Relaxed structures: bilayer YOCl

The layers stand free in vacuum.

One layer alone (2 Cl, 2 O and 2 Y atoms), relaxed in r2SCAN+rVV10:
6
Lattice="3.7813 0 0 -1.8906 3.2747 0 0 0 30.24" pbc="T T F"
Cl 0 2.183 16.619
Y 1.891 1.092 18.351
O 0 0 18.932
O 1.891 1.092 20.623
Y 0 0 21.204
Cl 0 2.183 22.935
